Relaxed point defects in Cu2ZnIn2S5 (Cm)

Each is one defect in a periodic cell, named by the atoms that it adds and removes. Nearby atoms may have rearranged, and its site needn't be the most stable one. Unless it was free, the lattice is the bulk crystal's, which may come from another functional.

V in place of one In atom (Cu10In9S25VZn5, charge +2), relaxed in r2SCAN:
50
Lattice="-1.4808 -7.8206 5.2722 -8.6525 1.9552 -5.2724 2.9616 -3.9103 -10.5444" pbc="T T T"
In -4.643 -3.902 -12.62
In -0.774 -3.885 -11.531
S -3.089 -3.909 -10.665
Cu -7.151 -5.894 -10.59
S 0.848 -3.849 -9.665
Cu -3.443 -5.893 -9.528
Cu -3.425 -1.964 -9.471
S -5.611 -9.776 -8.816
S -5.628 -5.882 -8.833
S -5.628 -1.915 -8.843
Zn 0.433 -5.809 -8.394
S -1.842 -9.738 -7.773
S -1.887 -5.862 -7.802
S -1.872 -1.966 -7.749
In -6.113 -3.897 -7.409
In -6.12 -7.815 -7.339
In -6.119 -0.007 -7.334
S 1.719 -5.862 -6.491
In -2.271 -7.788 -6.241
In -2.276 -3.924 -6.249
S -4.584 -7.805 -5.361
S -4.602 -3.926 -5.405
Cu 1.452 -3.922 -5.266
S -4.6 -0.009 -5.343
Cu -8.628 -5.848 -5.225
Cu -8.655 -1.995 -5.242
S -0.638 -7.839 -4.39
S -0.686 -3.934 -4.354
Cu -4.964 -5.852 -4.168
Cu -4.969 -2.001 -4.194
S -7.153 -5.667 -3.412
S -7.164 -2.145 -3.437
Zn -1.033 -9.753 -3.067
Zn -1.04 -5.892 -3.098
Zn -1.063 -2.002 -3.057
S -3.377 -5.91 -2.454
S -3.39 -1.965 -2.471
V -7.549 -3.9 -2.088
S -9.613 -3.92 -1.273
S 0.252 -9.758 -1.155
S 0.264 -5.876 -1.193
S 0.252 -1.968 -1.15
In -3.749 -3.935 -0.986
In -3.744 -7.869 -0.925
S -6.183 -3.918 -0.272
Cu -10.095 -5.819 -0.027
S -2.164 -3.894 0.912
S -2.138 -7.852 0.961
Cu -6.379 -5.826 1.045
Zn -2.5 -5.867 2.148

V in place of one In atom (Cu10In9S25VZn5, atomic moments summing to 1.8 μB), loosely relaxed in r2SCAN:
50
Lattice="-1.4808 -7.8206 5.2722 -8.6525 1.9552 -5.2724 2.9616 -3.9103 -10.5444" pbc="T T T"
In -4.632 -3.951 -12.651
S -6.779 -7.823 -11.787
In -0.776 -3.901 -11.519
S -3.09 -3.906 -10.662
S 0.837 -3.884 -9.642
Cu -3.433 -5.891 -9.514
Cu -3.429 -1.956 -9.482
S -5.621 -9.793 -8.811
S -5.63 -5.866 -8.824
S -5.63 -1.929 -8.823
Zn 0.448 -5.858 -8.378
S -1.854 -9.763 -7.762
S -1.881 -5.866 -7.779
S -1.869 -1.956 -7.754
In -6.115 -7.828 -7.364
In -6.123 -3.9 -7.379
In -6.117 0.037 -7.369
S 1.731 -5.857 -6.477
In -2.271 -3.916 -6.251
In -2.266 -7.814 -6.245
S -4.577 -7.807 -5.374
S -4.581 -3.919 -5.393
S -4.592 -0.017 -5.364
Cu 1.493 -7.845 -5.314
Cu 1.473 -3.907 -5.273
Cu -8.643 -5.851 -5.226
Cu -8.649 -1.971 -5.248
S -0.653 -7.818 -4.378
S -0.676 -3.918 -4.365
Cu -4.947 -5.862 -4.178
Cu -4.953 -1.979 -4.195
S -7.135 -5.754 -3.469
S -7.141 -2.068 -3.491
Zn -1.028 -9.76 -3.079
Zn -1.047 -5.867 -3.089
Zn -1.055 -1.977 -3.067
S -3.367 -5.889 -2.46
S -3.373 -1.963 -2.471
V -7.562 -3.901 -2.08
S 0.257 -9.754 -1.172
S 0.248 -5.87 -1.197
S 0.252 -1.969 -1.176
In -3.791 -3.925 -0.959
In -3.753 -7.844 -0.94
S -6.135 -3.923 -0.189
Cu -10.109 -5.836 -0.025
S -2.152 -7.834 0.935
S -2.164 -3.908 0.896
Cu -6.378 -5.855 1.057
Zn -2.48 -5.86 2.198

V in place of one In atom (Cu10In9S25VZn5, charge -2, atomic moments summing to 3.1 μB), loosely relaxed in r2SCAN:
50
Lattice="-1.4808 -7.8206 5.2722 -8.6525 1.9552 -5.2724 2.9616 -3.9103 -10.5444" pbc="T T T"
In -4.608 -3.913 -12.654
In -0.758 -3.986 -11.553
S -3.081 -3.918 -10.657
Cu -7.166 -5.865 -10.538
S 0.813 -3.926 -9.615
Cu -3.376 -5.93 -9.523
Cu -3.435 -1.967 -9.492
S -5.594 -9.759 -8.834
S -5.586 -5.875 -8.831
S -5.635 -1.959 -8.814
Zn 0.439 -5.875 -8.315
S -1.875 -9.817 -7.767
S -1.874 -1.921 -7.77
S -1.879 -5.854 -7.737
In -6.11 -7.82 -7.367
In -6.143 -3.926 -7.378
In -6.132 0.009 -7.354
S 1.75 -9.782 -6.44
S 1.764 -5.848 -6.436
In -2.25 -7.853 -6.239
In -2.282 -3.886 -6.241
S -4.596 -7.82 -5.382
S -4.621 -3.911 -5.393
S -4.58 0.007 -5.384
Cu 1.464 -3.899 -5.262
S -0.646 -7.802 -4.325
S -0.67 -3.904 -4.341
Cu -4.925 -5.865 -4.195
Cu -4.919 -1.955 -4.21
S -7.14 -1.95 -3.58
S -7.133 -5.859 -3.547
Zn -1.051 -9.783 -3.103
Zn -1.12 -5.853 -3.064
Zn -1.127 -1.949 -3.084
S -3.406 -5.772 -2.47
S -3.408 -2.053 -2.458
In -7.542 -3.892 -2.035
S 0.248 -9.778 -1.203
S 0.23 -5.869 -1.189
S 0.221 -1.962 -1.203
In -3.739 -7.742 -1.008
V -3.589 -3.919 -0.935
S -5.884 -3.903 -0.204
Cu -0.024 -7.831 0.005
Cu -0.101 -3.917 0.004
Cu -0.003 -0.012 0.009
S -2.166 -7.818 0.925
Cu -6.347 -5.801 1.003
S -2.175 -3.896 1
Zn -2.509 -5.856 2.207

V in place of one In atom (Cu10In9S25VZn5, charge -1, atomic moments summing to 2.5 μB), loosely relaxed in r2SCAN:
50
Lattice="-1.4808 -7.8206 5.2722 -8.6525 1.9552 -5.2724 2.9616 -3.9103 -10.5444" pbc="T T T"
In -4.627 -3.905 -12.663
In -0.777 -3.939 -11.544
S -3.101 -3.884 -10.669
S 0.808 -3.901 -9.634
Cu -3.424 -5.848 -9.485
Cu -3.427 -1.945 -9.477
S -5.607 -9.757 -8.842
S -5.628 -5.854 -8.823
S -5.631 -1.956 -8.811
Zn 0.442 -5.882 -8.388
S -1.87 -9.766 -7.757
S -1.879 -5.851 -7.742
S -1.878 -1.965 -7.739
In -6.1 -7.815 -7.369
In -6.123 -3.914 -7.352
In -6.116 -0.001 -7.342
S 1.74 -9.766 -6.487
S 1.74 -5.853 -6.48
In -2.252 -7.825 -6.248
In -2.266 -3.917 -6.221
S -4.566 -7.802 -5.378
S -4.581 -3.9 -5.372
S -4.573 -0.004 -5.353
Cu 1.485 -7.815 -5.288
Cu 1.475 -3.911 -5.272
S -0.655 -7.832 -4.365
S -0.664 -3.91 -4.344
Cu -4.894 -5.861 -4.167
Cu -4.899 -1.955 -4.14
S -7.138 -1.957 -3.568
S -7.11 -5.864 -3.527
Zn -1.045 -9.785 -3.089
Zn -1.029 -5.881 -3.083
Zn -1.092 -1.968 -3.055
S -3.316 -5.928 -2.483
S -3.376 -2.026 -2.387
In -7.55 -3.892 -2.036
S 0.262 -9.778 -1.196
S 0.25 -5.868 -1.169
S 0.249 -1.966 -1.181
V -3.751 -4.01 -1.067
In -3.737 -7.817 -0.955
S -5.958 -3.842 -0.132
Cu -0.008 -7.834 0.02
Cu -0.111 -3.921 0.026
S -2.279 -3.879 0.838
S -2.157 -7.834 0.943
Cu -6.361 -5.799 1.017
Zn -2.507 -5.812 2.141
Cu -1.49 -7.816 5.26

V in place of one In atom (Cu10In9S25VZn5, charge +1, atomic moments summing to 0.9 μB), relaxed in r2SCAN:
50
Lattice="-1.4808 -7.8206 5.2722 -8.6525 1.9552 -5.2724 2.9616 -3.9103 -10.5444" pbc="T T T"
In -4.631 -3.933 -12.64
S -6.734 -7.823 -11.827
In -0.776 -3.892 -11.527
S -3.087 -3.908 -10.663
Cu -7.158 -5.891 -10.588
S 0.839 -3.869 -9.651
Cu -3.437 -5.888 -9.519
Cu -3.429 -1.96 -9.474
S -5.617 -9.782 -8.809
S -5.63 -5.876 -8.824
S -5.629 -1.925 -8.824
Zn 0.439 -5.838 -8.385
S -1.844 -9.75 -7.768
S -1.885 -5.867 -7.788
S -1.873 -1.965 -7.751
In -6.116 -3.901 -7.387
In -6.115 0.022 -7.355
In -6.116 -7.824 -7.349
S 1.726 -5.865 -6.485
In -2.269 -7.804 -6.243
In -2.276 -3.922 -6.248
S -4.58 -7.809 -5.367
S -4.592 -3.925 -5.394
S -4.599 -0.009 -5.352
Cu 1.464 -3.919 -5.264
Cu -8.634 -5.854 -5.23
Cu -8.648 -1.967 -5.245
S -0.648 -7.836 -4.383
S -0.684 -3.928 -4.357
Cu -4.962 -5.863 -4.175
Cu -4.96 -1.988 -4.197
S -7.155 -2.097 -3.456
S -7.151 -5.714 -3.426
Zn -1.034 -9.761 -3.069
Zn -1.037 -5.885 -3.093
Zn -1.061 -1.984 -3.068
S -3.372 -5.904 -2.464
S -3.381 -1.958 -2.476
V -7.55 -3.897 -2.063
S 0.255 -9.76 -1.16
S 0.257 -5.867 -1.19
S 0.25 -1.957 -1.168
In -3.761 -3.928 -0.982
In -3.754 -7.859 -0.937
S -6.139 -3.92 -0.227
Cu -10.106 -5.824 -0.026
S -2.147 -7.844 0.936
S -2.161 -3.896 0.894
Cu -6.376 -5.84 1.056
Zn -2.486 -5.861 2.154
